Relaxed structures: P4/nmm NdOBr(001) on I-42d MgGeAs2(100)

4 cells of NdOBr(001) on 1 of MgGeAs2(100), with [110] along [010]; the film is strained by +3.9% and −3.3% in the plane and +0.2% along its normal. The learned potential PET-MAD placed the film on the substrate, for up to three pairs of terminations. DFT then relaxed up to 6 Å on each side of the interface, with the rest of the substrate held and the rest of the film rigid, and the same atoms of each slab alone.

The interface (32 As, 24 Br, 16 Ge, 16 Mg, 24 Nd and 24 O atoms), relaxed in r2SCAN+rVV10:
136
Lattice="5.9442 0 0 0 11.0707 0 0 0 60.48" pbc="T T F"
As 1.132 0.445 7.173
As 5.215 9.897 7.385
Ge 0.494 8.209 8.761
Ge 3.019 10.814 8.756
Mg 0.389 2.212 8.935
Mg 2.403 6.348 9.147
As 4.199 1.449 10.092
As 4.728 6.975 10.087
As 1.48 4.18 10.298
As 1.678 9.609 10.378
Mg 5.89 0.035 11.667
Ge 2.978 2.789 11.692
Ge 5.895 5.535 11.672
Mg 3.146 8.166 11.819
As 4.458 4.152 13.043
As 1.633 1.384 13.19
As 1.339 6.919 13.19
As 4.458 9.687 13.336
Ge 2.972 0 14.676
Mg 0 2.768 14.676
Mg 2.972 5.535 14.676
Ge 0 8.303 14.676
As 1.486 9.687 16.015
As 4.311 1.384 16.162
As 4.605 6.919 16.162
As 1.486 4.152 16.309
Mg 0 0 17.648
Ge 2.972 2.768 17.648
Ge 0 5.535 17.648
Mg 2.972 8.303 17.648
As 4.458 4.152 18.987
As 1.633 1.384 19.134
As 1.339 6.919 19.134
As 4.458 9.687 19.281
Ge 2.972 0 20.62
Mg 0 2.768 20.62
Mg 2.972 5.535 20.62
Ge 0 8.303 20.62
As 1.486 9.687 21.959
As 4.311 1.384 22.106
As 4.605 6.919 22.106
As 1.486 4.152 22.253
Mg 0 0 23.592
Ge 2.972 2.768 23.592
Ge 0 5.535 23.592
Mg 2.972 8.303 23.592
As 4.458 4.152 24.931
As 1.633 1.384 25.078
As 1.339 6.919 25.078
As 4.458 9.687 25.225
Mg 5.751 2.583 26.447
Mg 3.019 5.579 26.609
Ge 0.018 8.343 26.578
Ge 2.994 11.051 26.588
As 1.338 4.014 27.828
As 1.434 9.784 27.995
As 4.22 1.371 28.136
As 4.712 6.995 28.144
Ge 2.443 2.506 29.401
Ge 0.005 5.27 29.394
Mg 2.78 8.083 29.432
Mg 0.355 0.656 29.542
As 3.795 4.263 30.663
As 1.972 6.043 30.791
Br 4.876 0.695 32.164
Br 1.861 9.39 32.281
Br 4.829 6.802 32.44
Br 1.354 3.404 32.593
Nd 4.563 3.662 33.962
Nd 1.613 6.465 33.953
Nd 1.573 0.869 34.097
Nd 4.59 9.24 34.094
O 0.106 5.063 35.143
O 3.098 5.064 35.113
O 0.071 2.271 35.233
O 3.105 2.275 35.173
O 0.158 7.845 35.216
O 3.096 7.835 35.195
O 3.102 10.601 35.238
O 0.125 10.591 35.26
Nd 1.598 3.691 36.303
Nd 4.588 6.431 36.327
Nd 4.565 0.927 36.433
Nd 1.624 9.186 36.42
Br 1.609 0.907 37.897
Br 4.581 3.675 37.897
Br 1.609 6.442 37.897
Br 4.581 9.21 37.897
Br 4.581 0.905 40.017
Br 1.609 3.673 40.017
Br 4.581 6.441 40.017
Br 1.609 9.208 40.017
Nd 1.607 0.906 41.541
Nd 4.579 3.673 41.541
Nd 1.607 6.441 41.541
Nd 4.579 9.209 41.541
O 0.122 2.291 42.717
O 3.091 2.29 42.716
O 0.119 5.057 42.716
O 3.094 5.059 42.717
O 0.122 7.827 42.717
O 3.091 7.825 42.716
O 0.119 10.593 42.716
O 3.094 10.594 42.717
Nd 4.581 0.909 43.891
Nd 1.609 3.676 43.891
Nd 4.581 6.444 43.891
Nd 1.609 9.211 43.891
Br 1.609 0.907 45.416
Br 4.581 3.675 45.416
Br 1.609 6.442 45.416
Br 4.581 9.21 45.416
Br 4.581 0.905 47.535
Br 1.609 3.673 47.535
Br 4.581 6.441 47.535
Br 1.609 9.208 47.535
Nd 1.607 0.907 49.078
Nd 4.579 3.675 49.078
Nd 1.607 6.442 49.078
Nd 4.579 9.21 49.078
O 0.125 2.291 50.316
O 3.095 2.291 50.313
O 0.123 5.059 50.313
O 3.097 5.058 50.316
O 0.125 7.826 50.316
O 3.095 7.827 50.313
O 0.123 10.594 50.313
O 3.097 10.594 50.316
Nd 4.583 0.909 51.544
Nd 1.611 3.677 51.544
Nd 4.583 6.444 51.544
Nd 1.611 9.212 51.544
Br 1.608 0.906 53.175
Br 4.58 3.674 53.175
Br 1.608 6.442 53.175
Br 4.58 9.21 53.175

The strained slab of P4/nmm NdOBr(001) alone (24 Br, 24 Nd and 24 O atoms), relaxed in r2SCAN+rVV10:
72
Lattice="5.9442 0 0 0 11.0707 0 0 0 34.56" pbc="T T F"
Br 4.61 0.885 6.966
Br 1.638 3.653 6.966
Br 4.61 6.421 6.966
Br 1.638 9.188 6.966
Nd 1.638 0.885 8.583
Nd 4.61 3.653 8.583
Nd 1.638 6.421 8.583
Nd 4.611 9.189 8.583
O 0.152 2.269 9.754
O 3.124 2.269 9.754
O 0.152 5.037 9.754
O 3.124 5.037 9.754
O 0.152 7.804 9.754
O 3.124 7.804 9.754
O 0.152 10.572 9.754
O 3.125 10.572 9.754
Nd 4.611 0.885 10.931
Nd 1.639 3.653 10.93
Nd 4.611 6.421 10.93
Nd 1.639 9.188 10.93
Br 1.639 0.885 12.461
Br 4.611 3.653 12.461
Br 1.639 6.42 12.461
Br 4.611 9.188 12.461
Br 4.611 0.883 14.58
Br 1.639 3.651 14.58
Br 4.611 6.419 14.58
Br 1.639 9.186 14.58
Nd 1.637 0.884 16.105
Nd 4.609 3.652 16.105
Nd 1.637 6.419 16.105
Nd 4.609 9.187 16.105
O 0.152 2.269 17.281
O 3.122 2.268 17.279
O 0.149 5.035 17.279
O 3.125 5.037 17.281
O 0.152 7.805 17.281
O 3.122 7.803 17.279
O 0.149 10.571 17.279
O 3.125 10.572 17.281
Nd 4.611 0.887 18.455
Nd 1.639 3.654 18.455
Nd 4.611 6.422 18.455
Nd 1.639 9.19 18.455
Br 1.639 0.885 19.979
Br 4.611 3.653 19.979
Br 1.639 6.42 19.979
Br 4.611 9.188 19.979
Br 4.611 0.883 22.099
Br 1.639 3.651 22.099
Br 4.611 6.419 22.099
Br 1.639 9.186 22.099
Nd 1.637 0.885 23.642
Nd 4.609 3.653 23.642
Nd 1.637 6.421 23.642
Nd 4.609 9.188 23.642
O 0.155 2.269 24.879
O 3.126 2.269 24.877
O 0.154 5.037 24.877
O 3.127 5.036 24.879
O 0.155 7.804 24.879
O 3.126 7.805 24.877
O 0.154 10.572 24.877
O 3.127 10.572 24.879
Nd 4.613 0.887 26.108
Nd 1.641 3.655 26.108
Nd 4.613 6.423 26.108
Nd 1.641 9.19 26.108
Br 1.638 0.885 27.739
Br 4.61 3.652 27.739
Br 1.638 6.42 27.739
Br 4.61 9.188 27.739

The interface (32 As, 24 Br, 16 Ge, 16 Mg, 24 Nd and 24 O atoms), relaxed in r2SCAN+rVV10:
136
Lattice="5.9442 0 0 0 11.0707 0 0 0 60.48" pbc="T T F"
Ge 5.195 6.564 7.197
As 1.996 1.575 8.724
As 5.16 4.82 8.797
As 0.971 6.608 8.966
As 4.222 9.341 8.978
Mg 0.305 10.849 8.987
Ge 2.981 0.026 10.307
Mg 0.186 2.727 10.266
Mg 3.047 5.483 10.293
Ge 5.836 8.231 10.488
As 1.452 9.689 11.685
As 4.361 1.4 11.819
As 1.506 4.16 11.996
As 4.523 6.864 11.953
Mg 0 0 13.355
Ge 2.972 2.768 13.355
Ge 0 5.535 13.355
Mg 2.972 8.303 13.355
As 4.458 4.152 14.694
As 1.633 1.384 14.841
As 1.339 6.919 14.841
As 4.458 9.687 14.988
Ge 2.972 0 16.327
Mg 0 2.768 16.327
Mg 2.972 5.535 16.327
Ge 0 8.303 16.327
As 1.486 9.687 17.666
As 4.311 1.384 17.813
As 4.605 6.919 17.813
As 1.486 4.152 17.96
Mg 0 0 19.299
Ge 2.972 2.768 19.299
Ge 0 5.535 19.299
Mg 2.972 8.303 19.299
As 4.458 4.152 20.638
As 1.633 1.384 20.785
As 1.339 6.919 20.785
As 4.458 9.687 20.932
Ge 2.972 0 22.271
Mg 0 2.768 22.271
Mg 2.972 5.535 22.271
Ge 0 8.303 22.271
As 1.486 9.687 23.61
As 4.311 1.384 23.757
As 4.605 6.919 23.757
As 1.486 4.152 23.904
Mg 0 0 25.243
Ge 2.972 2.768 25.243
Ge 0 5.535 25.243
Mg 2.972 8.303 25.243
As 4.449 4.151 26.593
As 1.663 1.378 26.746
As 1.325 6.941 26.731
As 4.486 9.628 26.831
Mg 5.93 2.753 28.227
Mg 3.014 5.63 28.239
Ge 2.966 10.941 28.154
Ge 5.88 8.243 28.282
As 1.236 9.926 29.567
Ge 2.745 2.768 29.733
As 4.389 1.155 29.775
As 4.816 6.702 29.806
As 1.236 4.393 29.968
Mg 3.011 8.316 30.451
Br 1.605 7.019 32.446
Br 1.414 1.306 32.521
Br 4.446 4.105 32.483
Br 4.384 9.671 32.467
Nd 4.445 1.375 34.043
Nd 1.484 4.113 33.992
Nd 4.45 6.902 34.022
Nd 1.486 9.693 34.085
O 2.957 2.757 35.209
O 5.939 2.757 35.208
O 0.011 5.522 35.162
O 2.964 5.52 35.181
O 2.976 8.286 35.225
O 5.936 8.284 35.2
O 2.968 11.06 35.238
O 5.92 11.056 35.227
Nd 1.473 1.381 36.396
Nd 4.455 4.144 36.361
Nd 1.482 6.893 36.373
Nd 4.453 9.667 36.408
Br 4.452 1.37 37.902
Br 1.48 4.138 37.902
Br 4.452 6.905 37.902
Br 1.48 9.673 37.902
Br 1.48 1.368 40.021
Br 4.452 4.136 40.021
Br 1.48 6.904 40.021
Br 4.452 9.671 40.021
Nd 4.45 1.369 41.546
Nd 1.478 4.136 41.546
Nd 4.45 6.904 41.546
Nd 1.478 9.672 41.546
O 2.965 2.755 42.722
O 5.934 2.753 42.721
O 2.962 5.52 42.721
O 5.937 5.522 42.722
O 2.965 8.29 42.722
O 5.934 8.288 42.721
O 2.962 11.056 42.721
O 5.937 11.058 42.722
Nd 1.48 1.372 43.896
Nd 4.452 4.139 43.896
Nd 1.48 6.907 43.896
Nd 4.452 9.675 43.896
Br 4.452 1.37 45.42
Br 1.48 4.138 45.42
Br 4.452 6.905 45.42
Br 1.48 9.673 45.42
Br 1.48 1.368 47.54
Br 4.452 4.136 47.54
Br 1.48 6.904 47.54
Br 4.452 9.671 47.54
Nd 4.45 1.37 49.083
Nd 1.478 4.138 49.083
Nd 4.45 6.906 49.083
Nd 1.478 9.673 49.083
O 2.968 2.754 50.32
O 5.939 2.754 50.318
O 2.966 5.522 50.318
O 5.94 5.521 50.32
O 2.968 8.289 50.32
O 5.939 8.29 50.318
O 2.966 11.057 50.318
O 5.94 11.057 50.32
Nd 1.481 1.372 51.549
Nd 4.454 4.14 51.549
Nd 1.481 6.908 51.549
Nd 4.454 9.675 51.549
Br 4.451 1.37 53.18
Br 1.478 4.137 53.18
Br 4.451 6.905 53.18
Br 1.478 9.673 53.18
